Relaxed crystal structures

CdP4O11 (P-1), relaxed in r2SCAN+rVV10:
{"group": "P-1", "cell": {"a": 9.315, "b": 9.365, "c": 10.73, "alpha": 108.54, "beta": 108.68, "gamma": 90.12}, "sites": [["Cd", "2i", 0.2225, 0.2639, 0.484], ["Cd", "2i", 0.2652, 0.7569, 0.0227], ["P", "2i", 0.082, 0.4412, 0.745], ["P", "2i", 0.1024, 0.237, 0.913], ["P", "2i", 0.1087, 0.915, 0.7755], ["P", "2i", 0.235, 0.5848, 0.3943], ["P", "2i", 0.2495, 0.9155, 0.5588], ["P", "2i", 0.4232, 0.0856, 0.2809], ["P", "2i", 0.4271, 0.2373, 0.0781], ["P", "2i", 0.4492, 0.5614, 0.2366], ["O", "2i", 0.0301, 0.7486, 0.0419], ["O", "2i", 0.0438, 0.1695, 0.2732], ["O", "2i", 0.0655, 0.3268, 0.6079], ["O", "2i", 0.0933, 0.5384, 0.2551], ["O", "2i", 0.0962, 0.0925, 0.7867], ["O", "2i", 0.1443, 0.3679, 0.8672], ["O", "2i", 0.1722, 0.5909, 0.8005], ["O", "2i", 0.1772, 0.8594, 0.6493], ["O", "2i", 0.1733, 0.026, 0.4986], ["O", "2i", 0.2267, 0.5201, 0.4995], ["O", "2i", 0.2284, 0.9203, 0.9071], ["O", "2i", 0.2485, 0.2424, 0.0424], ["O", "2i", 0.2577, 0.7644, 0.443], ["O", "2i", 0.3057, 0.9538, 0.2193], ["O", "2i", 0.3265, 0.5771, 0.1155], ["O", "2i", 0.3736, 0.5388, 0.3467], ["O", "2i", 0.4048, 0.2296, 0.3811], ["O", "2i", 0.4127, 0.3287, 0.6885], ["O", "2i", 0.4194, 0.9761, 0.6498], ["O", "2i", 0.4669, 0.1221, 0.1579], ["O", "2i", 0.4775, 0.2033, 0.957], ["O", "2i", 0.5014, 0.3935, 0.1934]]}

P2Te2O9 (Cc), relaxed in r2SCAN+rVV10:
{"group": "Cc", "cell": {"a": 5.351, "b": 13.59, "c": 9.497, "beta": 103.72}, "sites": [["P", "4a", 0, 0.0968, 0], ["P", "4a", 0.061, 0.1827, 0.594], ["Te", "4a", 0.0274, 0.4711, 0.0609], ["Te", "4a", 0.2555, 0.2096, 0.2954], ["O", "4a", 0.0075, 0.2051, 0.9555], ["O", "4a", 0.0091, 0.1883, 0.4273], ["O", "4a", 0.0442, 0.2841, 0.6628], ["O", "4a", 0.0744, 0.0908, 0.1673], ["O", "4a", 0.1934, 0.0351, 0.9402], ["O", "4a", 0.2276, 0.4449, 0.4396], ["O", "4a", 0.3337, 0.1402, 0.6512], ["O", "4a", 0.3596, 0.3846, 0.1369], ["O", "4a", 0.4794, 0.108, 0.3897]]}

Rb2PO3 (C2/m), relaxed in r2SCAN+rVV10:
{"group": "C2/m", "cell": {"a": 6.583, "b": 10.298, "c": 7.417, "beta": 111.08}, "sites": [["Rb", "4g", 0, 0.1595, 0], ["Rb", "4h", 0, 0.2943, 0.5], ["P", "4i", 0.4324, 0, 0.8402], ["O", "4i", 0.3696, 0, 0.2241], ["O", "8j", 0.2045, 0.3756, 0.2237]]}
